Relaxed structures from a DFT study of gaseous GaCl2(dmae); name: dichloro(2-dimethylaminoethoxo)gallium

They can include metastable forms and fragments. An ion may have rearranged or come apart. Learned potentials proposed many of the starting structures.

The neutral form of GaCl2(dmae) (4 C, 2 Cl, 1 Ga, 10 H, 1 N and 1 O atoms, singlet), relaxed in ωB97X-D3(BJ):
19
pbc="F F F"
Ga -1.651 0.485 -0.701
Cl -1.414 1.282 -2.693
Cl -2.815 1.721 0.62
O -1.804 -1.322 -0.573
C -0.608 -1.943 -0.187
C 0.593 -1.015 -0.411
N 0.258 0.35 0.075
C 0.2 0.401 1.55
C 1.202 1.359 -0.436
H -0.442 -2.861 -0.78
H -0.652 -2.256 0.875
H 0.788 -0.925 -1.49
H 1.507 -1.385 0.085
H 1.183 0.141 1.977
H -0.087 1.413 1.865
H -0.559 -0.298 1.922
H 1.21 1.33 -1.533
H 2.217 1.167 -0.049
H 0.873 2.357 -0.115

The cation of GaCl2(dmae) (4 C, 2 Cl, 1 Ga, 10 H, 1 N and 1 O atoms, charge +1, doublet), relaxed in ωB97X-D3(BJ):
19
pbc="F F F"
Ga 0.137 1.053 1.545
Cl 0.253 3.126 1.28
Cl -0.461 -0.104 3.201
O 1.971 0.219 1.155
C 1.869 -0.762 0.198
C 0.425 -1.132 -0.141
N -0.429 0.085 -0.137
C -0.185 0.928 -1.34
C -1.87 -0.29 -0.065
H 2.494 -1.628 0.501
H 2.446 -0.344 -0.667
H 0.041 -1.812 0.634
H 0.367 -1.646 -1.113
H -0.425 0.355 -2.248
H 0.861 1.259 -1.375
H -0.82 1.821 -1.287
H -2.475 0.626 -0.031
H -2.051 -0.879 0.843
H -2.147 -0.876 -0.954

The anion of GaCl2(dmae) (4 C, 2 Cl, 1 Ga, 10 H, 1 N and 1 O atoms, charge -1, doublet), relaxed in ωB97X-D3(BJ):
19
pbc="F F F"
Ga -1.059 -2.928 0.978
Cl 0.027 -3.94 -0.744
Cl 0.519 -2.447 2.539
O -1.726 -1.323 0.335
C -1.297 -0.778 -0.885
C 0.084 -0.119 -0.838
N 0.106 1.22 -0.241
C -0.245 1.207 1.176
C 1.404 1.838 -0.431
H -2.029 -0.012 -1.21
H -1.259 -1.553 -1.676
H 0.442 -0.013 -1.877
H 0.79 -0.805 -0.321
H 0.478 0.623 1.784
H -0.269 2.245 1.552
H -1.23 0.746 1.317
H 1.642 1.899 -1.506
H 2.227 1.278 0.07
H 1.396 2.862 -0.023

The neutral form of GaCl(dmae) (4 C, 1 Cl, 1 Ga, 10 H, 1 N and 1 O atoms, doublet), relaxed in ωB97X-D3(BJ):
18
pbc="F F F"
Ga -1.596 -1.184 0.624
Cl -2.659 0.139 2.043
O -0.09 -1.956 1.354
C 1.098 -1.263 1.092
C 0.815 0.184 0.671
N -0.284 0.209 -0.323
C 0.14 -0.349 -1.618
C -0.828 1.564 -0.495
H 1.695 -1.776 0.312
H 1.73 -1.231 1.999
H 0.462 0.753 1.544
H 1.714 0.68 0.264
H 0.965 0.247 -2.047
H 0.473 -1.387 -1.49
H -0.711 -0.34 -2.312
H -1.686 1.527 -1.182
H -1.177 1.943 0.474
H -0.061 2.241 -0.91

The cation of GaCl(dmae) (4 C, 1 Cl, 1 Ga, 10 H, 1 N and 1 O atoms, charge +1, singlet), relaxed in ωB97X-D3(BJ):
18
pbc="F F F"
Ga -1.397 -0.883 0.911
Cl -3.455 -0.81 0.802
O -0.049 -1.683 1.701
C 1.192 -1.218 1.165
C 1.034 0.194 0.591
N -0.234 0.279 -0.207
C -0.082 -0.362 -1.544
C -0.711 1.679 -0.357
H 1.553 -1.929 0.403
H 1.936 -1.192 1.975
H 0.94 0.919 1.414
H 1.89 0.486 -0.037
H 0.656 0.196 -2.14
H 0.264 -1.399 -1.429
H -1.049 -0.354 -2.066
H -1.664 1.681 -0.902
H -0.858 2.129 0.635
H 0.033 2.267 -0.915

The anion of GaCl(dmae) (4 C, 1 Cl, 1 Ga, 10 H, 1 N and 1 O atoms, charge -1, singlet), relaxed in ωB97X-D3(BJ):
18
pbc="F F F"
Ga -1.916 -1.492 -0.427
Cl -2.647 -0.66 1.858
O -1.909 0.197 -1.362
C -1.052 1.246 -1.081
C -0.174 0.988 0.154
N 0.321 -0.386 0.172
C 1.223 -0.683 -0.924
C 0.872 -0.763 1.461
H -0.392 1.463 -1.957
H -1.602 2.194 -0.888
H 0.668 1.718 0.189
H -0.786 1.11 1.059
H 0.714 -0.507 -1.883
H 1.51 -1.745 -0.885
H 2.147 -0.064 -0.888
H 1.785 -0.179 1.715
H 1.133 -1.833 1.452
H 0.106 -0.606 2.234
